Relaxed structures from a DFT study of these cases, among others:
- the reaction Zn(acac)* + F* + Hacac(g) → Zn(acac)2* + HF(g) at the added Zn atom (originally bonded to 5 F) on ZnF2(110) with one added ZnF2 unit
- the reaction Zn(acac)2* → Zn(acac)2(g) at the added Zn atom (originally bonded to 5 F) on ZnF2(110) with one added ZnF2 unit
- the reaction Zn* + 2 F* → ZnF2(g) at the added Zn atom (originally bonded to 5 F) on ZnF2(110) with one added ZnF2 unit
- the reaction Zn* + 2 F* + 2 Hacac(g) → Zn(acac)2(g) + 2 HF(g) at the added Zn atom (originally bonded to 5 F) on ZnF2(110) with one added ZnF2 unit
- the etch reaction ZnF2(s) + 2 Hacac(g) → Zn(acac)2(g) + 2 HF(g) of bulk ZnF2 (P42/mnm)
- the reaction Zn(acac)* + F* + Sn(acac)2(g) → Zn(acac)2* + SnF(acac)(g) at the added Zn atom (originally bonded to 5 F) on ZnF2(110) with one added ZnF2 unit
- the reaction Zn* + 2 F* + 2 Sn(acac)2(g) → Zn(acac)2(g) + 2 SnF(acac)(g) at the added Zn atom (originally bonded to 5 F) on ZnF2(110) with one added ZnF2 unit
- the added Zn atom (originally bonded to 5 F) carrying 1 acac (the surface has 1 F fewer) on ZnF2(110) with one added ZnF2 unit

They can include metastable forms and reference structures, such as a clean host or a free molecule. Learned potentials proposed many of the starting structures, and made any amorphous part.

A slab (C10F96H14O4Zn49), relaxed in r2SCAN+rVV10 with the first 40 atoms held:
173
Lattice="13.2354 0 0 6.6177 12.4841 0 0 0 30" pbc="T T F"
F 0.038 0 6
F 6.654 0 6
F 6.655 3.121 6
F 13.273 3.121 6
F 6.655 6.242 6
F 13.272 6.242 6
F 6.656 9.364 6
F 13.272 9.363 6
F 4.474 1.561 6.997
F 11.092 1.561 6.997
F 4.474 4.682 6.997
F 11.091 4.682 6.997
F 4.474 7.803 6.997
F 11.091 7.803 6.997
F 11.091 10.924 6.997
F 17.709 10.924 6.997
Zn 6.56 1.561 7.133
Zn 13.178 1.561 7.133
Zn 6.56 4.682 7.133
Zn 13.178 4.682 7.133
Zn 6.56 7.803 7.133
Zn 13.178 7.803 7.133
Zn 6.56 10.924 7.133
Zn 13.178 10.924 7.133
F 2.024 1.561 7.246
F 8.642 1.561 7.245
F 8.642 4.682 7.246
F 15.259 4.682 7.246
F 8.642 7.803 7.246
F 15.259 7.803 7.245
F 8.642 10.924 7.246
F 15.259 10.924 7.246
Zn 3.267 0 7.312
Zn 9.885 0 7.311
Zn 3.267 3.121 7.311
Zn 9.884 3.121 7.311
Zn 9.884 6.242 7.312
Zn 16.502 6.242 7.311
Zn 9.884 9.363 7.312
Zn 16.502 9.363 7.311
F 13.071 3.132 8.541
F 13.082 6.231 8.546
F 6.469 0.005 8.555
F 13.084 0.004 8.556
F 6.463 3.122 8.554
F 6.471 6.242 8.559
F 6.467 9.362 8.56
F 13.085 9.357 8.557
F 10.007 0.032 9.262
F 3.376 3.125 9.262
F 10.02 3.144 9.282
F 3.371 6.238 9.266
F 10.009 6.243 9.289
F 9.995 9.338 9.284
F 16.631 9.357 9.259
F 10.008 12.46 9.262
F 1.314 1.561 10.416
F 14.556 7.802 10.438
F 14.553 10.925 10.425
Zn 3.302 1.555 10.528
F 7.93 1.573 10.476
Zn 13.22 3.105 10.506
F 7.922 4.673 10.494
F 14.546 4.68 10.484
Zn 13.223 6.258 10.52
F 7.926 7.804 10.507
F 7.927 10.921 10.468
Zn 16.537 10.923 10.52
Zn 6.614 0.002 10.553
F 5.283 1.557 10.641
Zn 9.92 1.586 10.598
Zn 6.601 3.122 10.552
Zn 3.301 4.681 10.555
F 5.276 4.68 10.633
Zn 9.923 4.683 10.624
Zn 6.612 6.241 10.557
F 5.279 7.801 10.64
Zn 16.538 7.8 10.555
Zn 6.605 9.363 10.56
Zn 13.225 9.373 10.562
Zn 9.921 10.905 10.586
F 18.52 10.932 10.645
Zn 6.614 12.478 10.56
F 11.916 1.555 10.661
F 11.943 4.683 10.728
Zn 9.92 7.807 10.659
F 11.922 7.803 10.668
F 11.913 10.93 10.656
F 3.198 0.039 11.837
F 16.446 12.447 11.817
F 3.228 3.119 11.859
F 9.888 3.113 11.911
F 9.844 6.221 11.891
F 16.474 6.238 11.868
F 9.864 9.41 11.911
F 16.454 9.356 11.854
F 13.446 3.042 12.521
F 13.477 6.288 12.546
F 0.143 0.003 12.573
F 6.617 3.112 12.559
F 6.595 6.229 12.558
F 6.622 9.391 12.562
F 13.432 9.388 12.555
F 13.34 12.483 12.554
F 11.278 7.776 13.6
F 11.248 1.485 13.746
Zn 13.364 4.661 13.672
Zn 3.313 0.019 13.783
Zn 3.361 3.118 13.8
F 11.279 4.688 13.817
Zn 3.373 6.242 13.81
F 8.654 7.849 13.798
Zn 16.52 9.34 13.8
F 11.233 11.014 13.816
Zn 16.577 12.445 13.756
F 8.716 1.498 13.911
Zn 9.958 3.081 13.943
F 8.718 4.65 13.93
Zn 9.898 6.311 13.906
Zn 10.024 9.374 13.936
F 17.807 10.889 13.937
F 4.57 1.56 13.968
Zn 6.659 1.552 13.955
Zn 13.262 1.559 13.992
F 4.578 4.672 14.01
Zn 6.684 4.676 13.959
F 4.554 7.818 13.984
Zn 6.656 7.814 13.966
Zn 13.227 7.804 13.967
Zn 6.661 10.933 13.976
Zn 13.261 10.926 13.994
F 15.358 4.687 14.081
F 15.316 7.742 14.143
F 15.35 10.897 14.126
F 8.708 11.007 14.062
F 2.096 1.607 14.155
F 6.661 0.012 15.144
F 6.692 3.11 15.132
F 13.142 3.26 15.087
F 13.05 6.078 15.133
F 6.64 6.24 15.124
F 13.212 9.334 15.124
F 6.609 9.373 15.145
F 13.144 0.022 15.168
O 10.15 9.086 15.845
O 10.521 3.136 15.931
O 10.206 6.218 15.889
H 10.742 0.288 15.993
Zn 11.664 4.852 15.999
H 9.073 0.982 16.095
C 10.037 0.882 16.595
H 8.284 4.538 16.662
C 9.271 8.93 16.73
C 10.675 2.219 16.831
C 9.271 6.417 16.8
H 9.106 11.048 16.968
C 8.829 7.66 17.187
H 7.589 10.147 17.184
C 8.692 5.196 17.434
C 8.664 10.142 17.375
H 9.898 0.337 17.526
O 12.298 4.587 17.783
H 8.046 7.673 17.933
C 11.409 2.383 18.002
H 9.476 4.638 17.956
H 7.905 5.445 18.14
C 12.165 3.496 18.416
H 8.812 10.112 18.457
H 11.425 1.529 18.664
H 13.951 3.621 19.551
C 12.891 3.429 19.727
H 12.769 2.474 20.23
H 12.528 4.232 20.372

A slab (C10F96H14O4Zn49), relaxed in r2SCAN+rVV10 with the first 40 atoms held:
173
Lattice="13.2354 0 0 6.6177 12.4841 0 0 0 30" pbc="T T F"
F 0.038 0 6
F 6.654 0 6
F 6.655 3.121 6
F 13.273 3.121 6
F 6.655 6.242 6
F 13.272 6.242 6
F 6.656 9.364 6
F 13.272 9.363 6
F 4.474 1.561 6.997
F 11.092 1.561 6.997
F 4.474 4.682 6.997
F 11.091 4.682 6.997
F 4.474 7.803 6.997
F 11.091 7.803 6.997
F 11.091 10.924 6.997
F 17.709 10.924 6.997
Zn 6.56 1.561 7.133
Zn 13.178 1.561 7.133
Zn 6.56 4.682 7.133
Zn 13.178 4.682 7.133
Zn 6.56 7.803 7.133
Zn 13.178 7.803 7.133
Zn 6.56 10.924 7.133
Zn 13.178 10.924 7.133
F 2.024 1.561 7.246
F 8.642 1.561 7.245
F 8.642 4.682 7.246
F 15.259 4.682 7.246
F 8.642 7.803 7.246
F 15.259 7.803 7.245
F 8.642 10.924 7.246
F 15.259 10.924 7.246
Zn 3.267 0 7.312
Zn 9.885 0 7.311
Zn 3.267 3.121 7.311
Zn 9.884 3.121 7.311
Zn 9.884 6.242 7.312
Zn 16.502 6.242 7.311
Zn 9.884 9.363 7.312
Zn 16.502 9.363 7.311
F 13.077 6.249 8.544
F 13.076 -0.001 8.554
F 6.468 3.121 8.56
F 13.08 3.12 8.555
F 6.465 6.243 8.56
F 6.467 9.36 8.558
F 13.082 9.362 8.551
F 13.08 12.482 8.561
F 10.014 0.003 9.264
F 3.409 3.119 9.26
F 10.004 3.145 9.267
F 3.39 6.243 9.265
F 10.011 6.269 9.291
F 10.012 9.329 9.285
F 16.622 9.366 9.265
F 10.023 12.466 9.26
F 1.316 1.56 10.435
F 7.934 1.557 10.445
F 14.566 4.666 10.406
F 14.556 10.93 10.444
Zn 13.225 0.003 10.55
Zn 3.307 1.562 10.535
Zn 9.922 1.567 10.54
F 7.93 4.686 10.474
Zn 13.23 6.226 10.511
F 7.934 7.796 10.509
F 14.555 7.81 10.458
Zn 13.23 9.374 10.534
F 7.924 10.929 10.458
Zn 6.611 0.006 10.566
Zn 6.62 3.122 10.562
Zn 13.234 3.116 10.561
Zn 3.308 4.68 10.555
Zn 9.924 4.707 10.595
Zn 6.61 6.241 10.559
F 5.285 7.802 10.647
Zn 16.542 7.804 10.553
Zn 6.615 9.362 10.551
Zn 9.921 10.904 10.566
Zn 16.541 10.927 10.556
F 5.297 1.564 10.675
F 11.906 1.565 10.661
F 5.288 4.671 10.659
F 11.92 4.668 10.656
Zn 9.928 7.789 10.688
F 11.937 7.808 10.707
F 11.923 10.925 10.681
F 18.52 10.93 10.652
F 3.223 0.028 11.818
F 9.823 3.096 11.841
F 3.216 3.125 11.855
F 9.883 6.196 11.937
F 16.469 6.244 11.859
F 9.829 9.406 11.89
F 16.469 9.364 11.86
F 16.447 12.481 11.86
F 13.471 6.159 12.485
F 0.075 0.025 12.555
F 6.782 0.02 12.579
F 6.744 3.106 12.574
F 13.4 3.102 12.57
F 6.639 6.215 12.564
F 6.636 9.377 12.551
F 13.469 9.419 12.558
F 11.276 7.855 13.615
Zn 13.301 7.758 13.717
Zn 3.365 0.02 13.765
Zn 3.338 3.128 13.803
Zn 9.967 3.109 13.786
F 11.251 4.611 13.838
Zn 3.36 6.239 13.806
F 8.697 7.778 13.845
Zn 16.581 9.355 13.806
F 11.242 10.981 13.786
Zn 16.547 12.471 13.808
F 11.199 1.54 13.92
F 4.603 1.578 13.923
F 4.591 4.672 13.938
Zn 9.927 9.379 13.902
Zn 6.653 10.927 13.936
F 17.792 10.926 13.947
Zn 6.672 1.555 14.013
Zn 13.283 1.55 13.996
Zn 6.692 4.675 13.968
Zn 13.284 4.656 13.997
Zn 10.061 6.261 13.999
F 4.581 7.799 13.981
Zn 6.688 7.79 13.965
Zn 13.251 10.92 13.982
F 8.704 11.019 13.954
F 8.748 1.542 14.142
F 2.141 1.572 14.115
F 8.762 4.645 14.086
F 15.371 4.7 14.148
F 15.35 7.805 14.079
F 15.329 10.884 14.16
F 13.154 6.31 15.015
F 6.642 6.233 15.141
F 13.039 9.218 15.106
F 6.648 9.368 15.112
F 19.832 12.463 15.136
F 6.625 3.126 15.151
F 13.244 3.105 15.153
F 13.232 12.453 15.16
O 10.33 6.726 15.949
O 10.095 9.381 15.892
H 8.183 11.082 16.448
H 8.44 4.866 16.462
Zn 11.752 8.356 16.48
C 9.35 6.751 16.792
C 9.14 9.21 16.765
C 8.791 7.952 17.248
C 8.852 5.441 17.294
C 8.497 10.446 17.277
O 12.667 7.136 17.647
H 9.698 4.88 17.699
O 12.14 9.913 17.66
H 13.802 11.945 17.702
H 9.255 10.998 17.843
H 14.828 5.743 17.927
H 7.641 10.235 17.912
H 8.078 5.554 18.05
H 7.998 7.896 17.978
C 13.274 9.966 18.23
C 13.716 7.518 18.268
C 14.078 8.847 18.516
C 13.745 11.339 18.61
C 14.588 6.402 18.764
H 15.015 9.022 19.025
H 14.71 11.331 19.113
H 15.502 6.758 19.235
H 13 11.808 19.255
H 14.023 5.803 19.482
